Relaxed structures from a DFT study of interstitial Cu at the intrinsic stacking fault on (111) in BN (F-43m)

They can include metastable forms and reference structures, such as a clean host or a free molecule. Learned potentials proposed many of the starting structures, and made any amorphous part.

A guest at one site (B132CuN132, charge +1), relaxed in r2SCAN:
265
Lattice="7.6573 -4.4209 0 0 8.8419 0 0 0 22.9619" pbc="T T T"
B 2.933 -0.104 0.035
Cu 1.253 0.033 0.765
N 1.284 2.179 1.548
N 6.392 -2.23 1.566
N 5.175 -0.016 1.566
N 2.846 0.051 1.554
N 3.861 2.24 1.553
N 6.38 2.199 1.558
N 0.015 4.402 1.559
N 2.552 4.416 1.558
N 5.09 4.416 1.562
N 1.25 6.601 1.598
N 3.847 6.61 1.568
N 7.543 4.375 1.867
B 3.919 -0.777 2.13
B 6.414 -0.753 2.095
B 7.634 1.429 2.099
B 2.638 1.492 2.092
B 5.125 1.462 2.088
B 6.304 3.647 2.14
B 1.285 3.67 2.086
B 3.83 3.691 2.088
B 2.563 5.879 2.105
B 5.114 5.874 2.096
B 7.626 -2.958 2.177
B 1.033 7.924 2.339
N 2.564 1.456 3.648
N 1.28 3.669 3.649
N 3.853 -0.764 3.674
N 6.392 -0.753 3.659
N 0.001 1.483 3.705
N 5.104 1.456 3.653
N 7.648 1.453 3.662
N 6.339 3.648 3.708
N 3.824 3.671 3.654
N 2.558 5.879 3.657
N 5.112 5.876 3.659
N 1.289 8.071 3.746
B 5.121 -1.495 4.195
B 1.281 0.739 4.205
B 3.838 0.717 4.185
B 6.376 0.716 4.187
B 0.005 2.945 4.204
B 2.554 2.936 4.179
B 5.085 2.925 4.207
B 7.617 2.91 4.24
B 1.278 5.14 4.183
B 3.833 5.139 4.185
B 6.371 5.14 4.209
B 2.578 7.338 4.211
N 5.113 -1.49 5.744
N 1.281 0.728 5.747
N 3.83 0.722 5.738
N 6.378 0.723 5.741
N 2.552 2.935 5.735
N 1.277 5.145 5.736
N 3.831 5.144 5.738
N 0.003 2.943 5.75
N 5.092 2.928 5.753
N 7.648 2.927 5.762
N 6.379 5.145 5.752
N 2.563 7.349 5.751
B 6.384 -2.22 6.272
B 2.558 -0.013 6.268
B 5.106 -0.014 6.265
B 1.278 2.204 6.269
B 3.824 2.196 6.269
B 6.37 2.192 6.277
B 0 4.412 6.268
B 2.554 4.408 6.261
B 5.101 4.406 6.271
B 7.656 4.411 6.273
B 1.28 6.614 6.271
B 3.836 6.616 6.27
N 6.383 -2.219 7.82
N 2.554 -0.009 7.818
N 5.105 -0.009 7.817
N 1.277 2.203 7.818
N 3.825 2.2 7.819
N 6.377 2.2 7.822
N 0 4.415 7.818
N 2.553 4.412 7.814
N 5.104 4.411 7.819
N 1.277 6.621 7.818
N 3.832 6.621 7.819
N 0.001 8.834 7.819
B 3.83 -0.745 8.339
B 6.382 -0.743 8.339
B 0.001 1.467 8.34
B 2.552 1.466 8.34
B 5.102 1.465 8.341
B 1.277 3.678 8.338
B 3.827 3.676 8.338
B 6.38 3.676 8.34
B 0 5.887 8.341
B 2.554 5.886 8.338
B 5.106 5.886 8.341
B 1.277 8.097 8.339
N 3.829 -0.741 9.891
N 6.381 -0.74 9.891
N 0.001 1.47 9.892
N 2.552 1.469 9.892
N 5.104 1.469 9.892
N 1.276 3.681 9.891
N 3.828 3.68 9.891
N 6.381 3.68 9.892
N 0 5.891 9.892
N 2.553 5.89 9.891
N 5.106 5.89 9.892
N 1.277 8.101 9.891
B 5.105 -1.476 10.415
B 1.276 0.734 10.415
B 3.828 0.734 10.415
B 6.381 0.734 10.415
B 0 2.945 10.414
B 2.552 2.945 10.415
B 5.104 2.944 10.415
B 1.276 5.155 10.415
B 3.829 5.155 10.415
B 6.381 5.155 10.415
B 0 7.366 10.415
B 2.553 7.365 10.414
N 6.381 -3.683 11.982
N 2.552 -1.472 11.982
N 5.105 -1.472 11.982
N 1.276 0.738 11.982
N 3.828 0.738 11.982
N 6.381 0.738 11.982
N 0 2.949 11.982
N 2.552 2.949 11.982
N 5.105 2.949 11.982
N 1.276 5.159 11.982
N 3.828 5.159 11.982
N 0 7.37 11.982
B 5.105 -2.945 12.506
B 1.276 -0.734 12.506
B 3.828 -0.734 12.506
B 6.381 -0.734 12.506
B 0 1.476 12.506
B 2.552 1.477 12.506
B 5.105 1.476 12.506
B 1.276 3.687 12.506
B 3.829 3.687 12.506
B 6.381 3.687 12.506
B 0 5.897 12.506
B 2.552 5.897 12.506
N 5.104 -2.94 14.076
N 1.276 -0.73 14.076
N 3.828 -0.729 14.075
N 6.38 -0.73 14.076
N 0 1.481 14.076
N 2.553 1.481 14.076
N 5.105 1.481 14.076
N 1.276 3.691 14.076
N 3.829 3.691 14.076
N 6.381 3.691 14.076
N 0 5.901 14.076
N 2.552 5.901 14.076
B 6.38 -3.676 14.592
B 2.552 -1.466 14.592
B 5.103 -1.465 14.592
B 1.276 0.745 14.593
B 3.829 0.745 14.593
B 6.381 0.744 14.593
B 0 2.955 14.592
B 2.553 2.956 14.593
B 5.105 2.956 14.592
B 1.276 5.165 14.593
B 3.828 5.166 14.593
B 0 7.376 14.592
N 6.38 -3.672 16.152
N 2.551 -1.462 16.153
N 5.101 -1.46 16.151
N 7.656 -1.461 16.152
N 1.277 0.749 16.153
N 3.829 0.75 16.154
N 6.381 0.748 16.155
N 2.554 2.961 16.154
N 5.106 2.96 16.153
N 1.276 5.168 16.155
N 3.827 5.17 16.155
N 0.001 7.379 16.153
B 3.825 -2.196 16.665
B 6.376 -2.194 16.66
B 0 0.012 16.663
B 2.554 0.013 16.664
B 5.104 0.014 16.666
B 1.277 2.226 16.664
B 3.832 2.226 16.664
B 6.382 2.223 16.664
B 0 4.432 16.666
B 2.552 4.434 16.669
B 5.104 4.435 16.665
B 1.277 6.642 16.665
N 3.824 -2.192 18.233
N 6.37 -2.188 18.219
N -0.001 0.016 18.225
N 2.556 0.017 18.229
N 5.104 0.018 18.234
N 1.277 2.231 18.226
N 3.835 2.231 18.228
N 6.384 2.226 18.23
N -0.001 4.434 18.234
N 2.553 4.437 18.239
N 5.103 4.439 18.231
N 1.277 6.643 18.23
B 5.095 -2.925 18.735
B 7.644 -2.918 18.718
B 1.281 -0.725 18.732
B 3.83 -0.719 18.744
B 6.377 -0.718 18.743
B 2.562 1.497 18.732
B 5.11 1.494 18.742
B 1.277 3.701 18.748
B 3.83 3.702 18.748
B 6.379 3.701 18.733
B 0.002 5.904 18.738
B 2.552 5.91 18.748
N 5.089 -2.921 20.307
N 7.632 -2.909 20.257
N 1.285 -0.725 20.298
N 3.836 -0.716 20.322
N 6.377 -0.713 20.32
N 2.57 1.5 20.291
N 5.115 1.497 20.313
N 1.277 3.705 20.325
N 3.831 3.703 20.323
N 6.377 3.705 20.302
N 0.004 5.904 20.307
N 2.554 5.913 20.328
B 1.281 0.776 20.731
B 6.35 -3.646 20.772
B 2.569 -1.455 20.829
B 5.109 -1.453 20.839
B 7.648 -1.443 20.823
B 3.848 0.761 20.813
B 6.386 0.757 20.834
B 2.556 2.966 20.833
B 5.105 2.966 20.834
B 1.28 5.177 20.841
B 3.825 5.171 20.841
B 0.002 7.366 20.784
N 1.115 0.887 22.187
N 2.615 -1.482 22.424
N 5.123 -1.464 22.427
N 7.638 -1.421 22.411
N 3.903 0.773 22.382
N 6.404 0.763 22.418
N 2.55 2.959 22.411
N 5.107 2.964 22.415
N 7.641 2.961 22.354
N 1.282 5.186 22.427
N 3.828 5.155 22.423
N 6.31 5.192 22.381
B 7.546 4.475 22.526
B 6.387 -2.188 22.95
B 3.84 2.237 22.946
B 6.372 2.227 22.941
B 1.239 2.269 22.88
B 0.005 4.448 22.947
B 2.553 4.431 22.95
B 5.083 4.42 22.947
B 1.284 6.645 22.947
B 5.18 0.007 22.953
B 3.868 6.6 22.959

A guest at one site (B132CuN132, charge +1), relaxed in r2SCAN:
265
Lattice="7.6573 -4.4209 0 0 8.8419 0 0 0 22.9619" pbc="T T T"
N 3.829 -2.21 1.537
N 6.381 -2.21 1.537
N 0 0 1.536
N 2.553 0.001 1.537
N 5.105 0 1.537
N 1.277 2.211 1.537
N 3.829 2.211 1.537
N 6.382 2.211 1.537
N 0 4.421 1.537
N 2.553 4.421 1.537
N 5.105 4.421 1.537
N 1.276 6.632 1.537
B 5.105 -2.947 2.051
B 1.277 -0.736 2.051
B 3.829 -0.736 2.051
B 6.381 -0.737 2.051
B 0 1.474 2.051
B 2.553 1.474 2.051
B 5.106 1.474 2.051
B 1.277 3.684 2.051
B 3.829 3.685 2.051
B 6.382 3.685 2.051
B 0 5.895 2.051
B 2.553 5.895 2.051
N 5.105 -2.946 3.616
N 1.276 -0.736 3.615
N 3.829 -0.736 3.615
N 6.381 -0.737 3.615
N 0 1.474 3.615
N 2.554 1.474 3.616
N 5.106 1.474 3.615
N 1.277 3.684 3.615
N 3.829 3.685 3.615
N 6.382 3.685 3.615
N 0 5.894 3.616
N 2.552 5.895 3.615
B 6.381 -3.683 4.127
B 2.552 -1.473 4.127
B 5.104 -1.473 4.128
B 1.277 0.737 4.127
B 3.83 0.738 4.128
B 6.382 0.736 4.128
B 0 2.947 4.127
B 2.554 2.948 4.128
B 5.106 2.948 4.127
B 1.277 5.157 4.128
B 3.828 5.159 4.128
B 0 7.368 4.127
N 6.38 -3.683 5.694
N 2.552 -1.473 5.694
N 5.102 -1.472 5.696
N 1.278 0.738 5.694
N 3.832 0.739 5.696
N 6.382 0.734 5.696
N 0 2.946 5.694
N 2.556 2.949 5.696
N 5.107 2.948 5.694
N 1.277 5.155 5.696
N 3.826 5.16 5.696
N 0 7.367 5.694
B 3.824 -2.207 6.205
B 6.378 -2.207 6.202
B 0 0 6.201
B 2.557 0.003 6.202
B 5.105 0 6.21
B 1.281 2.213 6.202
B 3.834 2.214 6.205
B 6.381 2.206 6.202
B 0 4.416 6.205
B 2.553 4.421 6.21
B 5.101 4.423 6.202
B 1.277 6.627 6.202
N 3.821 -2.205 7.778
N 6.374 -2.206 7.771
N 0 0 7.773
N 2.561 0.005 7.771
N 5.105 0 7.786
N 1.285 2.215 7.771
N 3.838 2.216 7.778
N 6.382 2.202 7.771
N 0 4.412 7.778
N 2.553 4.421 7.786
N 5.098 4.426 7.771
N 1.277 6.623 7.771
B 5.088 -2.937 8.272
B 1.29 -0.744 8.258
B 3.831 -0.733 8.298
B 6.378 -0.737 8.298
B 0 1.489 8.258
B 2.571 1.484 8.272
B 5.107 1.471 8.298
B 1.28 3.684 8.298
B 3.827 3.688 8.298
B 6.369 3.677 8.259
B 0 5.875 8.272
B 2.551 5.892 8.298
N 1.324 -0.764 9.813
N 0 1.529 9.813
N 6.334 3.657 9.813
N 5.062 -2.922 9.851
N 3.832 -0.731 9.879
N 6.375 -0.737 9.879
N 2.597 1.499 9.851
N 5.109 1.469 9.879
N 1.283 3.684 9.879
N 3.827 3.69 9.879
N 0 5.845 9.851
N 2.549 5.89 9.879
B 6.274 -3.622 10.287
B 1.384 0.799 10.287
B 0 7.244 10.287
B 2.571 -1.484 10.4
B 5.095 -1.455 10.411
B 3.85 0.737 10.411
B 6.371 0.719 10.411
B 5.087 2.937 10.4
B 0 2.968 10.4
B 2.563 2.966 10.411
B 1.287 5.14 10.411
B 3.808 5.158 10.411
Cu 0.001 0.001 11.232
N 2.562 -1.479 11.995
N 5.091 -1.461 11.992
N 3.847 0.744 11.992
N 6.378 0.718 11.992
N 5.096 2.942 11.995
N 0 2.959 11.995
N 2.568 2.96 11.992
N 1.28 5.139 11.992
N 3.811 5.165 11.992
N 6.273 -3.621 12.083
N 1.385 0.8 12.083
N 0 7.244 12.082
B 3.835 -0.726 12.531
B 6.369 -0.737 12.531
B 5.112 1.463 12.531
B 1.289 3.684 12.531
B 3.823 3.695 12.531
B 2.547 5.884 12.531
B 5.049 -2.915 12.555
B 1.352 -0.78 12.609
B 2.609 1.506 12.555
B 0.001 1.561 12.609
B 6.306 3.641 12.609
B 0 5.83 12.555
N 5.085 -2.935 14.12
N 1.287 -0.742 14.131
N 3.828 -0.732 14.103
N 6.378 -0.74 14.103
N 0 1.486 14.131
N 2.573 1.486 14.12
N 5.11 1.472 14.104
N 1.28 3.681 14.103
N 3.83 3.689 14.104
N 6.371 3.679 14.131
N 0 5.872 14.12
N 2.548 5.893 14.103
B 6.368 -3.676 14.647
B 2.563 -1.479 14.648
B 5.1 -1.469 14.641
B 1.29 0.745 14.647
B 3.836 0.739 14.641
B 6.38 0.73 14.641
B 5.095 2.942 14.648
B 0 2.959 14.648
B 2.558 2.952 14.641
B 1.278 5.151 14.641
B 3.822 5.16 14.641
B 0 7.353 14.647
N 6.379 -3.682 16.19
N 2.557 -1.476 16.193
N 5.105 -1.471 16.192
N 1.28 0.739 16.19
N 3.832 0.736 16.192
N 6.38 0.735 16.192
N 5.101 2.945 16.193
N 0 2.952 16.193
N 2.554 2.95 16.192
N 1.279 5.156 16.192
N 3.826 5.157 16.192
N 0 7.365 16.19
B 3.831 -2.211 16.718
B 6.38 -2.207 16.716
B 0 0 16.713
B 2.556 0 16.716
B 5.105 0 16.718
B 1.278 2.214 16.716
B 3.828 2.21 16.718
B 6.379 2.208 16.716
B 0 4.423 16.718
B 2.553 4.421 16.718
B 5.102 4.421 16.716
B 1.279 6.629 16.716
N 3.83 -2.211 18.268
N 6.381 -2.21 18.267
N 0 0 18.264
N 2.553 0 18.267
N 5.105 0 18.269
N 1.277 2.211 18.267
N 3.828 2.21 18.268
N 6.381 2.21 18.267
N 0 4.422 18.268
N 2.553 4.421 18.269
N 5.105 4.421 18.267
N 1.277 6.631 18.267
B 5.105 -2.947 18.79
B 1.277 -0.737 18.788
B 3.83 -0.737 18.79
B 6.382 -0.736 18.79
B 0 1.474 18.788
B 2.553 1.474 18.79
B 5.105 1.474 18.79
B 1.277 3.685 18.79
B 3.829 3.684 18.79
B 6.381 3.684 18.788
B 0 5.895 18.79
B 2.553 5.895 18.79
N 5.106 -2.947 20.344
N 1.277 -0.736 20.343
N 3.829 -0.737 20.344
N 6.382 -0.737 20.344
N 0 1.474 20.343
N 2.553 1.474 20.344
N 5.105 1.474 20.344
N 1.277 3.684 20.344
N 3.829 3.684 20.344
N 6.382 3.685 20.343
N 0 5.895 20.344
N 2.553 5.895 20.344
B 6.382 -3.684 20.863
B 2.553 -1.473 20.863
B 5.105 -1.473 20.864
B 1.277 0.737 20.863
B 3.829 0.737 20.864
B 6.382 0.737 20.864
B 0 2.948 20.863
B 2.553 2.948 20.864
B 5.105 2.948 20.863
B 1.277 5.158 20.864
B 3.829 5.158 20.864
B 0 7.369 20.863
N 6.382 -3.684 22.42
N 2.553 -1.473 22.421
N 5.105 -1.473 22.421
N 1.277 0.737 22.42
N 3.829 0.737 22.421
N 6.382 0.737 22.421
N 0 2.947 22.421
N 2.553 2.948 22.421
N 5.106 2.948 22.421
N 1.277 5.158 22.421
N 3.829 5.158 22.421
N 0 7.369 22.42
B 3.829 -2.21 22.938
B 6.381 -2.21 22.938
B 0 0 22.938
B 2.553 0 22.938
B 5.105 0 22.938
B 1.277 2.211 22.938
B 3.829 2.211 22.938
B 6.382 2.211 22.938
B 0 4.421 22.938
B 2.553 4.421 22.938
B 5.105 4.421 22.938
B 1.277 6.632 22.938

A guest at one site (B132CuN132, charge +1), relaxed in r2SCAN:
265
Lattice="7.6573 -4.4209 0 0 8.8419 0 0 0 22.9619" pbc="T T T"
N 3.829 -2.211 1.544
N 6.381 -2.211 1.544
N 0 0 1.544
N 2.553 -0.001 1.543
N 5.105 -0.001 1.544
N 1.276 2.21 1.544
N 3.829 2.21 1.544
N 6.381 2.21 1.544
N 0 4.42 1.544
N 2.553 4.42 1.544
N 5.105 4.42 1.543
N 1.276 6.631 1.544
B 5.105 -2.948 2.059
B 1.276 -0.738 2.059
B 3.829 -0.738 2.059
B 6.381 -0.738 2.059
B 0 1.473 2.059
B 2.553 1.473 2.059
B 5.105 1.473 2.059
B 1.276 3.683 2.059
B 3.829 3.683 2.059
B 6.381 3.683 2.059
B 0 5.894 2.059
B 2.553 5.894 2.059
N 3.828 -0.738 3.619
N 6.381 -0.738 3.619
N 0 1.472 3.619
N 2.553 1.472 3.619
N 5.105 1.472 3.619
N 1.277 3.683 3.619
N 3.829 3.683 3.619
N 6.381 3.683 3.619
N 0 5.893 3.619
N 2.552 5.893 3.619
N 5.105 5.893 3.619
N 1.276 8.104 3.619
B 5.104 -1.475 4.132
B 1.276 0.735 4.132
B 3.829 0.735 4.132
B 6.381 0.735 4.132
B 0 2.946 4.132
B 2.553 2.946 4.132
B 5.106 2.946 4.132
B 1.276 5.156 4.132
B 3.829 5.156 4.132
B 6.381 5.156 4.132
B 0 7.366 4.132
B 2.552 7.367 4.132
N 5.103 -1.475 5.695
N 1.277 0.735 5.696
N 3.829 0.735 5.696
N 6.381 0.734 5.696
N 0 2.945 5.695
N 2.554 2.946 5.695
N 5.106 2.945 5.696
N 1.277 5.155 5.696
N 3.829 5.156 5.696
N 6.381 5.155 5.696
N 0 7.364 5.696
N 2.551 7.366 5.696
B 6.379 -2.212 6.204
B 2.553 -0.003 6.207
B 5.104 -0.002 6.207
B 1.278 2.209 6.204
B 3.831 2.209 6.206
B 6.381 2.206 6.207
B 0 4.418 6.206
B 2.554 4.419 6.207
B 5.104 4.418 6.207
B 1.276 6.627 6.207
B 3.826 6.63 6.206
B 0 8.838 6.205
N 6.378 -2.211 7.769
N 2.554 -0.003 7.774
N 5.103 -0.002 7.775
N 1.28 2.21 7.769
N 3.833 2.209 7.773
N 6.381 2.203 7.774
N 0 4.417 7.774
N 2.555 4.419 7.775
N 5.103 4.418 7.774
N 1.276 6.624 7.774
N 3.825 6.63 7.773
N 0 8.837 7.771
B 3.829 -0.739 8.287
B 6.376 -0.736 8.28
B 0 1.474 8.265
B 2.561 1.475 8.277
B 5.105 1.469 8.287
B 1.281 3.684 8.28
B 3.829 3.682 8.287
B 6.379 3.674 8.276
B 0 5.886 8.286
B 2.552 5.89 8.287
B 5.096 5.896 8.277
B 1.278 8.095 8.276
N 0 1.475 9.828
N 2.566 1.475 9.84
N 6.376 3.669 9.844
N 5.092 5.895 9.84
N 1.282 8.09 9.844
N 3.831 -0.741 9.863
N 6.375 -0.733 9.851
N 5.104 1.467 9.863
N 1.282 3.688 9.851
N 3.826 3.68 9.863
N 0 5.885 9.859
N 2.554 5.888 9.863
B 1.309 0.722 10.308
B 0 2.987 10.324
B 6.348 5.143 10.308
B 5.103 -1.475 10.381
B 3.832 0.731 10.384
B 6.377 0.736 10.387
B 2.554 2.946 10.381
B 5.093 2.934 10.37
B 1.28 5.157 10.387
B 3.825 5.152 10.384
B 0 7.351 10.357
B 2.564 7.355 10.37
N 1.334 0.761 11.857
N 0 3.008 11.929
N 6.324 5.182 11.857
N 0 7.317 11.945
N 5.103 -1.47 11.976
N 3.827 0.731 11.978
N 6.374 0.73 11.979
N 5.079 2.922 11.96
N 2.554 2.95 11.976
N 1.284 5.151 11.979
N 3.83 5.152 11.978
N 2.579 7.343 11.96
B 0 1.581 12.063
B 5.093 -2.936 12.498
B 3.837 -0.738 12.515
B 6.366 -0.727 12.516
B 2.565 1.485 12.498
B 5.094 1.453 12.516
B 6.315 3.583 12.459
B 1.291 3.694 12.516
B 3.821 3.683 12.515
B 0 5.86 12.512
B 2.564 5.874 12.516
B 1.343 8.004 12.459
Cu 0 0.313 13.271
N 5.112 -2.944 14.1
N 3.833 -0.742 14.093
N 6.377 -0.726 14.096
N 2.546 1.476 14.1
N 5.09 1.461 14.095
N 6.337 3.614 14.129
N 1.28 3.695 14.096
N 3.825 3.679 14.093
N 0 5.871 14.096
N 2.567 5.882 14.095
N 1.321 8.035 14.129
N 0 1.584 14.436
B 5.109 -1.465 14.629
B 3.826 0.728 14.63
B 6.371 0.733 14.631
B 5.074 2.924 14.644
B 2.549 2.956 14.629
B 3.832 5.149 14.63
B 1.287 5.154 14.631
B 2.584 7.345 14.644
B 0 3.013 14.689
B 0 7.299 14.666
B 6.34 -3.608 14.761
B 1.318 0.813 14.761
N 2.565 -1.48 16.199
N 5.108 -1.471 16.191
N 3.828 0.733 16.191
N 6.378 0.743 16.192
N 2.549 2.95 16.191
N 5.093 2.941 16.199
N 0 2.997 16.249
N 1.28 5.164 16.192
N 3.829 5.154 16.191
N 0 7.361 16.201
N 1.304 0.73 16.26
N 6.353 5.151 16.26
B 3.834 -2.214 16.723
B 2.57 -0.009 16.747
B 5.106 0.003 16.719
B 3.823 2.207 16.723
B 6.372 2.208 16.725
B 0 4.442 16.746
B 2.552 4.424 16.719
B 5.088 4.412 16.747
B 1.285 6.628 16.725
B 0 8.836 16.747
B 6.379 -2.189 16.752
B 1.278 2.231 16.752
N 3.833 -2.212 18.276
N 6.379 -2.203 18.291
N 2.562 -0.005 18.29
N 5.106 0.002 18.275
N 1.278 2.218 18.291
N 3.825 2.209 18.276
N 6.378 2.212 18.277
N 0 4.437 18.291
N 2.551 4.423 18.275
N 5.095 4.416 18.29
N 1.279 6.633 18.277
N 0 8.839 18.287
B 1.281 -0.739 18.807
B 3.834 -0.739 18.806
B 6.381 -0.729 18.809
B 0 1.477 18.809
B 2.555 1.474 18.808
B 5.103 1.474 18.8
B 1.276 3.692 18.809
B 3.824 3.682 18.806
B 6.377 3.682 18.807
B 0 5.901 18.807
B 2.554 5.895 18.8
B 5.102 5.894 18.808
N 5.104 -2.947 20.358
N 1.278 -0.737 20.357
N 3.832 -0.738 20.357
N 6.381 -0.733 20.358
N 0 1.475 20.357
N 2.553 1.474 20.358
N 5.104 1.474 20.353
N 1.277 3.688 20.358
N 3.826 3.683 20.357
N 6.38 3.684 20.357
N 0 5.9 20.358
N 2.553 5.895 20.353
B 6.38 -3.684 20.877
B 2.554 -1.474 20.876
B 5.106 -1.473 20.878
B 1.277 0.737 20.877
B 3.83 0.737 20.876
B 6.381 0.74 20.877
B 0 2.95 20.877
B 2.552 2.948 20.878
B 5.103 2.947 20.876
B 1.277 5.161 20.877
B 3.828 5.158 20.876
B 0 7.37 20.878
N 6.381 -3.684 22.431
N 2.553 -1.474 22.43
N 5.105 -1.474 22.431
N 1.276 0.737 22.431
N 3.829 0.737 22.43
N 6.381 0.738 22.431
N 0 2.948 22.431
N 2.552 2.947 22.431
N 5.104 2.947 22.43
N 1.276 5.159 22.431
N 3.828 5.158 22.43
N 0 7.369 22.432
B 3.829 -2.211 22.949
B 6.381 -2.211 22.949
B 0 0 22.949
B 2.553 0 22.948
B 5.105 0 22.949
B 1.276 2.21 22.949
B 3.829 2.21 22.949
B 6.381 2.211 22.949
B 0 4.422 22.948
B 2.552 4.421 22.949
B 5.105 4.421 22.948
B 1.277 6.632 22.949
